Relaxed structures: P-3m1 AgScSe2(10-10) on R-3m YOF(0001)

1 cell of AgScSe2(10-10) on 2 of YOF(0001), with [1-210] along [1-210]; the film is strained by −0.5% and −2.5% in the plane and +1.6% along its normal. The learned potential PET-MAD placed the film on the substrate, for up to three pairs of terminations. DFT then relaxed up to 6 Å on each side of the interface, with the rest of the substrate held and the rest of the film rigid, and the same atoms of each slab alone.

The interface (7 Ag, 12 F, 12 O, 7 Sc, 14 Se and 12 Y atoms), relaxed in r2SCAN+rVV10:
64
Lattice="3.786 0 0 0 6.5576 0 0 0 56" pbc="T T F"
F 1.896 1.097 6.963
F 0.003 4.375 6.963
Y 0 2.186 8.025
Y 1.893 5.464 8.025
O 0.002 0 8.596
O 1.895 3.279 8.596
O 0.001 2.186 10.281
O 1.894 5.465 10.281
Y 3.785 0.001 10.844
Y 1.892 3.279 10.844
F 1.893 1.093 11.903
F 0 4.372 11.903
F 0 0 13.26
F 1.893 3.279 13.26
Y 1.893 1.093 14.306
Y 0 4.372 14.306
O 0 2.186 14.862
O 1.893 5.465 14.862
O 1.893 1.093 16.579
O 0 4.372 16.579
Y 0 2.186 17.134
Y 1.893 5.465 17.134
F 0 0 18.18
F 1.893 3.279 18.18
F 3.785 2.152 19.534
F 1.892 5.497 19.552
Y 1.893 3.283 20.549
Y 3.785 6.55 20.631
O 3.785 4.35 21.079
O 1.891 1.114 21.195
O 1.893 3.387 22.844
O 3.785 6.452 22.934
Y 0.001 4.302 23.386
Y 1.893 1.183 23.471
F 3.783 2.176 24.238
F 1.791 0.594 25.583
Se 3.602 4.561 26.259
Sc 1.714 6.149 27.318
Ag 1.704 2.962 27.51
Se 3.611 1.171 28.437
Se 1.722 4.737 29.673
Ag 3.615 2.971 30.738
Sc 3.615 6.286 30.772
Se 1.722 1.272 31.913
Se 3.617 4.796 33.021
Ag 1.724 3.035 34.175
Sc 1.722 6.314 34.176
Se 3.615 1.272 35.332
Se 1.724 4.796 36.44
Ag 3.617 3.035 37.593
Sc 3.615 6.314 37.594
Se 1.722 1.272 38.75
Se 3.617 4.796 39.858
Ag 1.724 3.035 41.011
Sc 1.722 6.314 41.012
Se 3.615 1.272 42.168
Se 1.724 4.796 43.276
Ag 3.616 3.134 44.444
Sc 3.615 6.321 44.425
Se 1.722 1.367 45.458
Se 3.616 4.92 46.812
Ag 1.724 3.087 47.733
Sc 1.722 0.106 47.753
Se 3.616 1.431 48.999

The strained slab of P-3m1 AgScSe2(10-10) alone (7 Ag, 7 Sc and 14 Se atoms), relaxed in r2SCAN+rVV10:
28
Lattice="3.786 0 0 0 6.5576 0 0 0 35.84" pbc="T T F"
Se 3.612 4.644 6.554
Ag 1.719 2.949 7.719
Sc 1.72 5.966 7.783
Se 3.613 1.158 8.71
Se 1.721 4.69 10.062
Ag 3.614 2.911 11.01
Sc 3.614 6.289 11.104
Se 1.721 1.27 12.24
Se 3.616 4.794 13.348
Ag 1.723 3.033 14.502
Sc 1.722 6.311 14.502
Se 3.614 1.27 15.658
Se 1.723 4.794 16.766
Ag 3.616 3.033 17.92
Sc 3.615 6.311 17.921
Se 1.721 1.27 19.076
Se 3.616 4.794 20.184
Ag 1.723 3.033 21.338
Sc 1.722 6.311 21.339
Se 3.614 1.27 22.495
Se 1.723 4.794 23.603
Ag 3.616 3.132 24.77
Sc 3.615 6.319 24.752
Se 1.722 1.364 25.785
Se 3.615 4.918 27.138
Sc 1.721 0.104 28.08
Ag 1.724 3.084 28.06
Se 3.615 1.428 29.326
